Relaxed surfaces of LaSeO3F (P21/c)

Miller indices refer to the conventional cell with roughly a = 18.1 Å, b = 7.1 Å, c = 8.5 Å, beta = 96.9°. A slab's termination, or an adsorbate's site, needn't be the most stable one. Unless it was free, the lattice is the bulk crystal's, which may come from another functional.

A (110) slab (24 F, 24 La, 72 O and 24 Se atoms), relaxed in r2SCAN with the first 72 atoms held:
144
Lattice="8.4833 0 0 -2.1723 19.3995 0 0 0 30.7348" pbc="T T F"
La 1.395 11.103 12.145
O -0.629 9.601 12.199
O 3.613 9.619 12.154
F 3.268 14.741 12.248
Se -0.736 7.987 12.716
O 6.917 1.775 12.801
O 1.47 5.631 12.784
La 0.603 3.117 12.913
O 6.063 7.913 12.892
F 3.556 12.146 12.875
O 2.675 1.696 13
O 4.138 5.194 13.025
F 5.623 13.684 13.008
La 5.636 10.675 13.223
O -1.749 16.641 13.183
O 6.774 4.588 13.257
Se 2.806 0.044 13.413
F -0.686 11.935 13.406
La -0.572 14.434 13.503
O 2.318 19.377 13.592
La 4.845 2.75 13.838
Se 2.759 5.619 13.897
O 1.551 16.025 13.883
O 4.144 16.663 13.902
F 1.382 13.146 14.365
O 1.646 10.185 14.471
La 3.67 14.031 14.519
Se 5.686 16.947 14.506
O 2.532 4.057 14.597
Se 7.001 5.245 14.838
O 4.236 9.677 14.978
O 0.6 1.713 15.078
F 5.112 12.209 15.093
O -0.104 4.338 15.181
Se 2.694 9.056 15.224
O 5.793 15.449 15.333
O 6.83 10.154 15.402
Se 1.444 16.548 15.511
O 6.415 1.866 15.553
F -0.974 13.394 15.642
O 5.711 4.491 15.657
O -0.097 15.927 15.756
Se 7.794 0.959 15.897
O 3.779 2.147 16.138
Se 6.936 8.657 16.229
La 0.469 11.573 16.216
O 2.493 15.418 16.264
F 2.757 12.458 16.37
Se 3.552 0.585 16.838
O -0.005 8.941 16.833
La 1.466 3.454 16.896
O 2.588 9.579 16.852
O 1.821 6.226 17.143
La 4.711 11.169 17.232
Se 3.505 6.16 17.322
F 4.824 13.668 17.329
O 8.021 1.616 17.477
La -1.498 14.929 17.512
O 5.887 8.963 17.551
O 2.173 1.01 17.71
O 3.636 4.508 17.734
F 6.999 11.919 17.727
La 5.708 3.087 17.821
O -1.924 17.69 17.843
O 7.878 4.429 17.934
F 0.583 13.458 17.859
O 4.841 0.573 17.951
Se 4.875 17.616 18.019
F 0.871 10.863 18.487
O 4.767 16.002 18.536
La 2.744 14.501 18.59
O 0.526 15.984 18.581
O 1.494 13.112 7.96
O 4.119 12.993 8.306
Se 2.721 12.079 8.477
O 0.613 5.104 8.648
O 6.472 4.969 8.96
Se 7.856 4.048 9.132
O 6.752 13.168 9.054
F -0.69 16.473 9.108
Se 6.89 11.537 9.525
La 0.418 14.324 9.662
O 3.752 4.937 9.779
F 2.531 15.481 9.909
Se 3.546 3.293 10.183
O -0.062 11.636 10.214
O 2.622 12.259 10.224
La 1.637 6.15 10.435
O 1.857 8.809 10.491
La 4.676 13.836 10.508
Se 3.546 8.967 10.585
F 4.891 16.315 10.676
O 3.92 7.315 10.788
O 7.982 4.198 10.87
O 5.803 11.586 10.875
O 2.111 3.542 11.048
La -1.519 17.513 10.981
F -1.541 14.791 11.144
La 5.759 5.67 11.185
O 0.26 0.782 11.269
Se 7.055 0.959 11.293
O 4.81 3.147 11.328
O -0.574 7.081 11.265
F 0.497 16.119 11.467
O 4.519 18.714 11.579
F 0.849 13.52 11.863
La 2.727 17.05 11.909
O 0.523 18.631 11.908
O 3.616 6.973 18.827
La 1.412 8.554 18.826
F 3.29 12.083 18.872
O -0.38 6.889 19.156
F 3.642 9.485 19.268
O 1.501 3.057 19.407
Se 7.74 5.245 19.442
O 6.051 5.421 19.466
O 4.713 18.522 19.47
La 0.552 0.533 19.55
F 5.68 10.812 19.591
O 4.2 2.662 19.687
La 5.658 8.091 19.753
O 6.813 2.006 19.864
O 6.819 14.017 19.86
O 0.218 18.288 19.947
F -0.752 9.288 20.059
Se 0.593 16.636 20.149
La -0.538 11.767 20.227
O 2.282 16.795 20.244
La 4.674 0.053 20.3
O 1.517 13.344 20.511
O 4.201 13.968 20.52
Se 2.765 2.911 20.552
F 1.608 10.122 20.826
O 2.559 1.267 20.955
La 3.721 11.28 21.073
Se 5.732 14.066 21.209
Se 6.938 2.156 21.602
F 4.829 9.131 21.627
O 5.871 12.435 21.681
O 8.323 1.235 21.775
O 5.698 1.1 22.087
Se 1.417 13.525 22.257
O 0.02 12.611 22.429
O 2.645 12.492 22.775

A (100) slab (12 F, 12 La, 36 O and 12 Se atoms), relaxed in r2SCAN with the first 36 atoms held:
72
Lattice="7.1553 0 0 0 8.4833 0 0 0 33.6718" pbc="T T F"
O 1.681 3.636 12.181
O 1.896 7.878 12.181
O 0.498 1.821 13.559
Se 0.689 3.505 13.563
O 3.08 6.063 13.559
Se 2.889 7.747 13.563
O 1.764 3.613 14.873
O 1.813 7.855 14.873
Se 4.826 2.694 15.481
Se 5.907 6.936 15.481
O 4.369 4.236 15.968
O 6.364 8.478 15.968
La 1.209 1.395 16.248
La 2.369 5.636 16.248
O 3.709 1.646 16.253
O 7.024 5.887 16.253
O 6.146 2.588 16.568
O 4.586 6.83 16.568
F 1.503 3.556 17.487
F 2.074 7.798 17.487
La 4.82 0.469 18.187
La 5.913 4.711 18.187
F 0.037 0.871 18.364
F 3.541 5.112 18.364
F 2.519 1.382 18.966
F 1.059 5.623 18.966
F 4.636 2.757 19.066
F 6.096 6.999 19.066
F 7.119 3.268 19.668
F 3.614 7.51 19.668
La 2.335 3.67 19.846
La 1.242 7.912 19.846
F 5.652 0.583 20.545
F 5.081 4.824 20.545
O 1.009 1.551 21.464
O 2.569 5.793 21.464
Se 2.616 3.602 8.003
O 3.875 2.479 8.149
O 5.353 7.044 8.087
Se 1.367 7.839 8.153
O 3.385 5.054 8.436
O 0.286 0.596 8.587
O 0.832 6.377 8.839
La 5.758 5.216 9.04
La 4.963 0.432 9.121
O 1.633 3.432 9.405
O 2.539 8.197 9.359
O 6.14 2.562 10.465
O 4.585 6.84 10.799
La 1.269 1.459 10.922
La 2.309 5.667 10.855
O 4.257 4.212 10.974
O 3.779 1.586 11.176
O 6.503 8.416 11.169
O 6.92 5.766 11.329
Se 4.893 2.794 11.626
Se 5.909 7.014 11.892
O 3.449 2.453 21.736
La 5.928 2.706 21.691
O 0.136 6.728 21.722
La 4.81 7.023 21.75
O 0.707 4.172 22.106
O 2.809 8.399 22.158
Se 2.311 1.473 22.591
Se 1.247 5.702 22.564
O 5.656 0.571 23.221
O 5.134 5.414 23.52
O 5.435 2.928 24.184
O 2.959 4.181 24.408
Se 5.347 1.135 24.797
Se 4.505 4.48 24.781
O 3.778 0.866 25.082

A (010) slab (24 F, 24 La, 72 O and 24 Se atoms), relaxed in r2SCAN with the first 62 atoms held:
144
Lattice="8.4833 0 0 -2.1723 18.0318 0 0 0 29.8772" pbc="T T F"
Se 3.505 12.579 12.049
O 6.316 3.048 12.152
O 3.723 2.448 12.37
O 3.779 8.413 12.429
F 5.623 17.982 12.42
La 1.6 0.829 12.603
Se 7.858 3.535 12.609
Se -0.689 7.219 12.643
La 1.395 15.264 12.57
La 1.466 9.907 12.652
F 3.556 16.503 12.864
O 3.636 11.196 13.042
O 3.613 13.888 13.125
O -0.629 13.888 13.174
O -0.606 11.196 13.257
F -0.686 16.503 13.435
La 5.708 9.907 13.647
La 5.842 0.829 13.696
Se 3.617 3.535 13.69
Se 3.552 7.219 13.656
La 5.636 15.264 13.73
O 7.965 2.448 13.93
O -0.463 8.413 13.87
F 1.382 17.982 13.88
O 2.075 3.048 14.147
O 2.173 7.935 14.31
Se -0.736 12.579 14.25
O 6.063 12.575 14.441
O 4.841 7.618 14.695
O 4.665 2.763 14.807
F 5.112 17.38 14.902
F 1.199 0.652 14.975
O 1.646 15.269 15.07
O 1.47 10.414 15.182
O 0.248 5.457 15.436
Se 7.047 5.453 15.627
O 4.138 10.096 15.568
O 4.236 14.983 15.73
O -1.654 15.584 15.947
F 4.929 0.05 15.997
O 6.774 9.619 16.007
La 0.675 2.768 16.147
La 0.603 8.124 16.23
Se 2.759 10.813 16.221
Se 2.694 14.497 16.187
La 0.469 17.202 16.181
F 6.997 1.529 16.442
O 6.917 6.836 16.62
O 6.94 4.143 16.703
O 2.698 4.143 16.752
O 2.675 6.836 16.835
F 2.755 1.529 17.013
La 4.845 8.124 17.225
Se 7.001 10.813 17.234
La 4.916 2.768 17.307
Se -1.547 14.497 17.268
La 4.711 17.202 17.274
O 2.532 9.619 17.448
F 0.688 0.05 17.457
O 2.588 15.584 17.507
O -0.005 14.983 17.725
Se 2.806 5.453 17.828
F 1.5 0.987 7.761
O 1.418 9.577 7.94
O 1.502 15.524 7.908
Se 7.036 5.3 8.117
O 4.056 9.593 8.298
O 4.125 15.52 8.33
O 0.233 5.251 8.387
Se 2.658 10.359 8.803
Se 2.705 14.775 8.821
F 4.687 0.439 8.893
O -1.751 16.018 8.929
O 6.635 3.92 9.022
La 0.654 2.633 9.096
O 6.663 6.646 9.084
O 6.757 9.272 9.058
La 0.433 17.256 9.095
O 2.797 4.025 9.231
F 7.063 1.433 9.285
La 0.417 7.985 9.284
O 2.651 6.76 9.377
Se 6.966 10.668 10.025
Se -1.613 14.68 9.971
F 2.649 1.609 10.128
La 4.886 2.612 10.134
La 4.757 8.089 10.079
La 4.66 17.154 10.061
F 0.633 0.261 10.284
Se 2.723 5.337 10.33
O 2.511 9.503 10.327
O 2.568 15.673 10.33
O -0.077 15.028 10.563
O 4.348 5.401 10.785
O -0.086 10.111 10.753
O 5.702 10.414 11.14
O 5.796 15.226 11.214
F 5.438 0.626 11.354
F 0.841 17.391 11.43
O 0.424 2.807 11.468
O 0.657 7.553 11.645
O 6.487 7.923 11.872
O 1.819 12.571 11.884
O 4.492 5.461 17.993
O -0.176 10.109 18.005
O 5.654 10.479 18.232
F 5.47 0.641 18.447
O 5.887 15.225 18.409
F 0.873 17.405 18.523
O 0.515 2.806 18.663
O 0.609 7.617 18.737
O 6.397 7.921 19.125
O 1.963 12.631 19.092
O 6.388 3.004 19.314
O 3.743 2.359 19.547
Se 3.588 12.695 19.548
O 3.8 8.529 19.55
F 5.678 17.771 19.593
La 1.425 15.42 19.743
F 3.662 16.422 19.749
La 1.651 0.878 19.816
La 1.554 9.942 19.798
Se 7.924 3.352 19.906
Se -0.655 7.364 19.852
O 3.66 11.272 20.5
La 5.894 10.046 20.593
O 3.514 14.007 20.646
F -0.752 16.598 20.592
La 5.878 0.776 20.782
O -0.446 8.76 20.82
O -0.352 11.385 20.793
La 5.657 15.399 20.782
O 8.062 2.013 20.949
O -0.324 14.112 20.855
F 1.624 17.593 20.984
Se 3.606 3.256 21.056
Se 3.653 7.673 21.074
O 2.186 2.512 21.547
O 6.078 12.781 21.49
O 2.255 8.439 21.579
Se -0.725 12.732 21.76
O 4.893 8.455 21.937
O 4.809 2.507 21.969
F 4.811 17.044 22.116

A (20-1) slab (24 F, 24 La, 72 O and 24 Se atoms), relaxed in r2SCAN with the first 58 atoms held:
144
Lattice="7.1553 0 0 0 23.3242 0 0 0 29.4157" pbc="T T F"
La 2.335 18.977 12.14
O 1.068 9.043 12.293
O 5.474 10.962 12.44
O 6.912 6.27 12.518
F 5.081 17.704 12.589
Se 2.889 3.305 12.719
La 1.209 23.201 12.663
La 2.286 6.664 12.836
O 2.569 16.38 12.754
Se 2.295 10.109 12.875
O 3.709 23.038 12.854
Se 5.873 5.144 13.261
La 5.864 8.589 13.3
O 0.132 15.539 13.283
Se 6.467 11.948 13.418
O 6.146 22.198 13.382
La 4.786 15.376 13.474
F 1.503 20.873 13.548
O 3.334 8.983 13.619
O 1.896 4.291 13.696
O 4.646 6.21 13.843
La 5.913 19.6 13.997
O 5.391 13.029 14.165
F 1.059 18.418 14.208
F 3.541 19.208 14.195
Se 4.826 22.97 14.154
O 2.786 14.271 14.378
O 0.629 7.74 14.634
O 0.498 1.686 14.698
O 6.658 10.877 14.718
O 6.526 4.822 14.782
O 4.369 21.616 15.037
F 3.614 16.679 15.221
F 6.096 17.469 15.208
Se 2.329 12.916 15.262
O 1.764 22.858 15.25
La 1.242 16.287 15.419
O 2.509 6.352 15.572
O 5.259 8.271 15.719
O 3.821 3.579 15.797
F 5.652 15.014 15.868
La 2.369 20.511 15.942
Se 0.689 0.614 15.998
O 1.009 13.689 16.033
La 1.291 3.973 16.116
O 7.024 20.348 16.133
Se 1.282 7.419 16.154
Se 4.86 2.453 16.541
La 4.869 5.899 16.579
O 3.446 12.848 16.562
Se 4.266 9.258 16.697
O 4.586 19.507 16.662
La 5.946 12.685 16.753
F 2.074 18.182 16.827
O 0.243 6.293 16.898
O 1.681 1.6 16.976
O 6.087 3.52 17.123
La 4.82 16.909 17.276
O 0.772 12.117 7.025
O 2.674 19.81 7.779
O 0.846 7.326 8.194
Se 1.154 12.366 8.569
Se 2.285 18.429 8.612
F 3.403 22.485 8.614
O 1.912 4.863 8.712
F 6.524 22.877 8.676
O 2.568 11.343 8.851
La 1.255 21.597 8.968
O 5.087 13.458 9.101
O 3.874 8.915 9.21
Se 0.817 6.035 9.274
F 5.729 20.391 9.281
O 0.03 11.259 9.446
O 0.959 19.108 9.505
La 2.21 2.711 9.625
O 7.014 2.681 9.65
La 1.415 9.242 9.624
Se 4.894 7.766 9.942
Se 4.308 14.702 9.925
O 3.424 18.336 9.909
O 4.467 1.799 9.963
La 4.804 11.251 9.966
O 5.468 15.932 10.08
F 1.804 0.368 10.217
La 5.882 18.278 10.327
O 6.147 8.853 10.399
La 4.9 22.358 10.43
O 1.731 6.845 10.507
Se 5.84 2.39 10.826
F 2.579 21.194 10.921
F 0.065 21.791 11.012
O 0.764 17.017 11.14
O 3.059 4.345 11.39
O 2.943 10.462 11.369
O 6.293 0.912 11.529
O 4.265 7.559 11.503
O 4.351 14.019 11.502
F 4.682 20.1 11.827
O 1.771 2.236 12.015
Se 1.241 15.634 11.965
F -0.001 19.392 12.013
O 5.385 10.326 17.4
F 0.001 16.495 17.402
Se 5.915 20.252 17.45
F 2.473 15.786 17.589
O 2.89 5.004 17.912
O 0.862 11.65 17.887
O 2.804 21.868 17.914
O 4.212 2.101 18.047
O 4.097 8.218 18.025
O 6.391 18.869 18.276
F 7.09 14.095 18.404
F 4.576 14.692 18.495
Se 1.316 10.173 18.59
O 5.424 5.718 18.908
O 1.009 3.71 19.016
La 2.255 13.529 18.986
La 1.273 17.609 19.089
F 5.352 12.194 19.199
O 1.687 19.955 19.336
La 2.351 1.311 19.45
Se 2.262 4.796 19.474
O 2.689 10.763 19.452
O 3.732 17.55 19.506
Se 2.847 21.184 19.491
La 5.74 3.32 19.792
O 0.141 9.881 19.766
La 4.946 9.851 19.79
O 6.197 16.779 19.911
O 7.125 1.303 19.97
Se 6.338 6.527 20.141
F 1.426 15.495 20.135
O 3.281 3.647 20.206
O 2.068 22.428 20.315
La 5.9 14.29 20.448
O 4.587 1.22 20.565
O 5.243 7.7 20.704
F 0.632 13.009 20.74
Se 6.001 0.196 20.847
F 3.752 13.401 20.802
Se 4.87 17.458 20.803
O 6.309 5.237 21.222
O 4.481 16.077 21.637
O 6.384 0.445 22.391
